Relaxed crystal structures

BaRu2Ga9 (P6/mmm), relaxed in r2SCAN:
{"group": "P6/mmm", "cell": {"a": 8.189, "c": 3.917}, "sites": [["Ba", "1a", 0, 0, 0], ["Ru", "2c", "1/3", "2/3", 0], ["Ga", "3f", 0.5, 0, 0], ["Ga", "6m", 0.2074, 0.4148, 0.5]]}

BaRu2Ga8 (Pbam), relaxed in r2SCAN:
{"group": "Pbam", "cell": {"a": 12.817, "b": 14.914, "c": 4.18}, "sites": [["Ba", "4g", 0.3407, 0.3163, 0], ["Ru", "4g", 0.0397, 0.4068, 0], ["Ru", "4g", 0.1533, 0.0967, 0], ["Ga", "4h", 0.0307, 0.1368, 0.5], ["Ga", "4h", 0.1626, 0.3901, 0.5], ["Ga", "4h", 0.2491, 0.1585, 0.5], ["Ga", "4h", 0.3386, 0.4882, 0.5], ["Ga", "4h", 0.4568, 0.1806, 0.5], ["Ga", "4g", 0.0965, 0.2525, 0], ["Ga", "4g", 0.3421, 0.0473, 0], ["Ga", "2d", 0, 0.5, 0.5], ["Ga", "2a", 0, 0, 0]]}

Ba3Ru4Sn13 (Pm-3n), relaxed in r2SCAN:
{"group": "Pm-3n", "cell": {"a": 10.044}, "sites": [["Ba", "6d", 0.25, 0.5, 0], ["Ru", "8e", 0.25, 0.25, 0.25], ["Sn", "2a", 0, 0, 0], ["Sn", "24k", 0, 0.2851, 0.1537]]}

BaRu2Ga6 (I4/mmm), relaxed in r2SCAN:
{"group": "I4/mmm", "cell": {"a": 4.409, "c": 16.898}, "sites": [["Ba", "2a", 0, 0, 0], ["Ru", "4e", 0, 0, 0.2481], ["Ga", "4e", 0, 0, 0.4203], ["Ga", "8g", 0, 0.5, 0.1676]]}

BaRuGa3 (Pm-3m), relaxed in r2SCAN:
{"group": "Pm-3m", "cell": {"a": 4.833}, "sites": [["Ba", "1a", 0, 0, 0], ["Ru", "1b", 0.5, 0.5, 0.5], ["Ga", "3c", 0, 0.5, 0.5]]}

BaRuIn3 (Pm-3m), relaxed in r2SCAN:
{"group": "Pm-3m", "cell": {"a": 5.186}, "sites": [["Ba", "1a", 0, 0, 0], ["Ru", "1b", 0.5, 0.5, 0.5], ["In", "3c", 0, 0.5, 0.5]]}

Ba3Ru4Ga12 (P4/mmm), relaxed in r2SCAN:
{"group": "P4/mmm", "cell": {"a": 6.789, "c": 9.618}, "sites": [["Ba", "1c", 0.5, 0.5, 0], ["Ba", "1b", 0, 0, 0.5], ["Ba", "1d", 0.5, 0.5, 0.5], ["Ru", "4i", 0, 0.5, 0.2483], ["Ga", "2f", 0, 0.5, 0], ["Ga", "2e", 0, 0.5, 0.5], ["Ga", "8r", 0.2302, 0.2302, 0.2395]]}

Ba7Ru8Ga24 (P4/mmm), relaxed in r2SCAN:
{"group": "P4/mmm", "cell": {"a": 6.812, "c": 19.274}, "sites": [["Ba", "1c", 0.5, 0.5, 0], ["Ba", "2g", 0, 0, 0.2544], ["Ba", "2h", 0.5, 0.5, 0.2409], ["Ba", "1b", 0, 0, 0.5], ["Ba", "1d", 0.5, 0.5, 0.5], ["Ru", "4i", 0, 0.5, 0.1238], ["Ru", "4i", 0, 0.5, 0.3747], ["Ga", "2f", 0, 0.5, 0], ["Ga", "4i", 0, 0.5, 0.2493], ["Ga", "2e", 0, 0.5, 0.5], ["Ga", "8r", 0.2293, 0.2293, 0.12], ["Ga", "8r", 0.2561, 0.2561, 0.3736]]}

BaRu2Zn9 (I41/amd), relaxed in r2SCANh:
{"group": "I4_1/amd", "origin": 1, "cell": {"a": 10.693, "c": 7.004}, "sites": [["Ba", "4a", 0, 0, 0], ["Zn", "4b", 0, 0, 0.5], ["Ru", "8d", 0, 0.25, 0.625], ["Zn", "32i", 0.1243, 0.2063, 0.3209]]}

Ba2Ru3Ga8 (Cmmm), relaxed in r2SCAN:
{"group": "Cmmm", "cell": {"a": 4.836, "b": 24.01, "c": 4.845}, "sites": [["Ba", "4j", 0, 0.4006, 0.5], ["Ru", "2a", 0, 0, 0], ["Ru", "4i", 0, 0.2002, 0], ["Ga", "2b", 0.5, 0, 0], ["Ga", "2d", 0, 0, 0.5], ["Ga", "4i", 0, 0.1007, 0], ["Ga", "4i", 0, 0.3049, 0], ["Ga", "4j", 0, 0.2038, 0.5]]}

Ba2Ru3Ga8 (C2/m), relaxed in r2SCAN:
{"group": "C2/m", "cell": {"a": 23.557, "b": 4.791, "c": 4.903, "beta": 93.44}, "sites": [["Ba", "4i", 0.3978, 0, 0.4704], ["Ru", "2a", 0, 0, 0], ["Ru", "4i", 0.204, 0, 0.0726], ["Ga", "2b", 0, 0.5, 0], ["Ga", "2c", 0, 0, 0.5], ["Ga", "4i", 0.1029, 0, 0.029], ["Ga", "4i", 0.2141, 0, 0.5758], ["Ga", "4i", 0.3075, 0, 0.9458]]}

BaRu2Ga5 (C2/m), relaxed in r2SCAN:
{"group": "C2/m", "cell": {"a": 7.162, "b": 6.631, "c": 7.262, "beta": 99.72}, "sites": [["Ba", "2b", 0, 0.5, 0], ["Ru", "4i", 0.0945, 0, 0.3242], ["Ga", "2a", 0, 0, 0], ["Ga", "8j", 0.162, 0.235, 0.6404]]}

Ba2Ru3Ga8 (C2/m), relaxed in SCAN:
{"group": "C2/m", "cell": {"a": 7.005, "b": 6.661, "c": 12.182, "beta": 95.84}, "sites": [["Ba", "4i", 0.4603, 0, 0.78], ["Ru", "2a", 0, 0, 0], ["Ru", "4i", 0.1062, 0, 0.3902], ["Ga", "4e", 0.25, 0.25, 0], ["Ga", "4i", 0.0514, 0, 0.1994], ["Ga", "8j", 0.1523, 0.2317, 0.5814]]}

BaRu2Al5 (C2/m), relaxed in r2SCANh:
{"group": "C2/m", "cell": {"a": 7.204, "b": 6.621, "c": 7.139, "beta": 100.06}, "sites": [["Ba", "2b", 0, 0.5, 0], ["Ru", "4i", 0.1015, 0, 0.3299], ["Al", "2a", 0, 0, 0], ["Al", "8j", 0.1587, 0.2315, 0.6393]]}

BaRu2As2 (I4/mmm), relaxed in SCAN:
{"group": "I4/mmm", "cell": {"a": 4.154, "c": 12.302}, "sites": [["Ba", "2a", 0, 0, 0], ["Ru", "4d", 0, 0.5, 0.25], ["As", "4e", 0, 0, 0.3482]]}

BaRu2Ge2 (I4/mmm), relaxed in r2SCANh:
{"group": "I4/mmm", "cell": {"a": 4.383, "c": 11.032}, "sites": [["Ba", "2a", 0, 0, 0], ["Ru", "4d", 0, 0.5, 0.25], ["Ge", "4e", 0, 0, 0.341]]}

BaRu2As2 (I4/mmm), relaxed in r2SCAN:
{"group": "I4/mmm", "cell": {"a": 4.163, "c": 12.396}, "sites": [["Ba", "2a", 0, 0, 0], ["Ru", "4d", 0, 0.5, 0.25], ["As", "4e", 0, 0, 0.349]]}

BaRu2As2 (Fddd), relaxed in r2SCAN:
{"group": "Fddd", "origin": 2, "cell": {"a": 6.605, "b": 10.484, "c": 12.352}, "sites": [["Ba", "8a", 0.125, 0.125, 0.125], ["Ru", "16g", 0.125, 0.125, 0.505], ["As", "16f", 0.125, 0.4426, 0.125]]}

BaRu2As2 (P4/nmm), relaxed in r2SCAN:
{"group": "P4/nmm", "origin": 2, "cell": {"a": 4.355, "c": 10.55}, "sites": [["Ba", "2c", 0.25, 0.25, 0.255], ["Ru", "2a", 0.75, 0.25, 0], ["Ru", "2c", 0.25, 0.25, 0.611], ["As", "2b", 0.75, 0.25, 0.5], ["As", "2c", 0.25, 0.25, 0.8865]]}
